Relaxed surfaces of Mg2Rh3Al (Cmmm)

Miller indices refer to the conventional cell with roughly a = 4.4 Å, b = 13.0 Å, c = 3.1 Å. A slab's termination, or an adsorbate's site, needn't be the most stable one. Unless it was free, the lattice is the bulk crystal's, which may come from another functional.

A (010) slab (2 Al, 4 Mg and 6 Rh atoms), relaxed in RPBE:
12
Lattice="3.088 0 0 0 4.4037 0 0 0 25.3764" pbc="T T F"
Mg 0 0 7.082
Rh 1.544 2.202 7.438
Rh 1.544 0 9.365
Al 0 2.202 9.447
Rh 1.544 2.202 11.501
Mg 0 0 11.6
Mg 0 2.202 13.776
Rh 1.544 0 13.876
Al 0 0 15.929
Rh 1.544 2.202 16.011
Rh 1.544 0 17.938
Mg 0 2.202 18.295

A (010) slab with O added as an adsorbate (4 Al, 8 Mg, 1 O and 12 Rh atoms), relaxed in RPBE with the first 16 atoms held:
25
Lattice="3.088 4.4037 0 -3.088 4.4037 0 0 0 25.3764" pbc="T T F"
Mg 0 0 5.832
Mg 0 4.404 5.832
Rh -1.544 2.202 6.188
Rh 1.544 2.202 6.188
Rh -1.544 4.404 8.115
Rh 1.544 4.404 8.115
Al 0 2.202 8.197
Al 0 6.606 8.197
Rh -1.544 2.202 10.251
Rh 1.544 2.202 10.251
Mg 0 0 10.35
Mg 0 4.404 10.35
Mg 0 2.202 12.526
Mg 0 6.606 12.526
Rh -1.544 4.404 12.626
Rh 1.544 4.404 12.626
Al -3.047 4.413 14.673
Al -0.041 4.413 14.672
Rh 1.544 6.575 14.746
Rh -1.544 6.568 14.8
Rh 1.544 4.264 16.592
Rh -1.544 4.296 16.723
Mg 0.027 2.056 17.153
Mg -0.027 6.461 17.153
O -1.544 2.769 18.065

A (010) slab with O added as an adsorbate (4 Al, 8 Mg, 1 O and 12 Rh atoms), relaxed in RPBE with the first 16 atoms held:
25
Lattice="3.088 4.4037 0 -3.088 4.4037 0 0 0 25.3764" pbc="T T F"
Mg 0 0 5.832
Mg 0 4.404 5.832
Rh -1.544 2.202 6.188
Rh 1.544 2.202 6.188
Rh -1.544 4.404 8.115
Rh 1.544 4.404 8.115
Al 0 2.202 8.197
Al 0 6.606 8.197
Rh -1.544 2.202 10.251
Rh 1.544 2.202 10.251
Mg 0 0 10.35
Mg 0 4.404 10.35
Mg 0 2.202 12.526
Mg 0 6.606 12.526
Rh -1.544 4.404 12.626
Rh 1.544 4.404 12.626
Al 0 0 14.696
Rh -1.544 2.202 14.704
Al 0 4.404 14.696
Rh 1.544 2.202 14.782
Rh -1.544 4.283 16.699
Rh 1.544 4.525 16.699
Mg 0.163 2.202 17.066
Mg -0.163 6.606 17.066
O -1.544 2.202 17.886

A (010) slab with CO added as an adsorbate (4 Al, 1 C, 8 Mg, 1 O and 12 Rh atoms), relaxed in RPBE with the first 16 atoms held:
26
Lattice="3.088 4.4037 0 -3.088 4.4037 0 0 0 25.3764" pbc="T T F"
Mg 0 0 5.832
Mg 0 4.404 5.832
Rh -1.544 2.202 6.188
Rh 1.544 2.202 6.188
Rh -1.544 4.404 8.115
Rh 1.544 4.404 8.115
Al 0 2.202 8.197
Al 0 6.606 8.197
Rh -1.544 2.202 10.251
Rh 1.544 2.202 10.251
Mg 0 0 10.35
Mg 0 4.404 10.35
Mg 0 2.202 12.526
Mg 0 6.606 12.526
Rh -1.544 4.404 12.626
Rh 1.544 4.404 12.626
Al 0.004 4.404 14.687
Al 3.084 4.404 14.687
Rh -1.544 2.248 14.768
Rh -1.544 6.56 14.768
Rh 1.545 4.404 16.66
Rh -1.545 4.404 16.934
Mg 0 2.203 17.05
Mg 0 6.605 17.05
C -1.546 4.405 18.8
O -1.548 4.404 19.97

A (010) slab with CO added as an adsorbate (4 Al, 1 C, 8 Mg, 1 O and 12 Rh atoms), relaxed in RPBE with the first 16 atoms held:
26
Lattice="3.088 4.4037 0 -3.088 4.4037 0 0 0 25.3764" pbc="T T F"
Mg 0 0 5.832
Mg 0 4.404 5.832
Rh -1.544 2.202 6.188
Rh 1.544 2.202 6.188
Rh -1.544 4.404 8.115
Rh 1.544 4.404 8.115
Al 0 2.202 8.197
Al 0 6.606 8.197
Rh -1.544 2.202 10.251
Rh 1.544 2.202 10.251
Mg 0 0 10.35
Mg 0 4.404 10.35
Mg 0 2.202 12.526
Mg 0 6.606 12.526
Rh -1.544 4.404 12.626
Rh 1.544 4.404 12.626
Al 0 4.412 14.635
Al 0 0.005 14.706
Rh -1.543 2.209 14.766
Rh 1.544 2.209 14.765
Rh -1.357 4.414 16.768
Rh 1.359 4.415 16.77
Mg 0.002 2.039 17.052
Mg 0 6.791 17.051
C 0.004 4.406 18.306
O 0 4.402 19.499
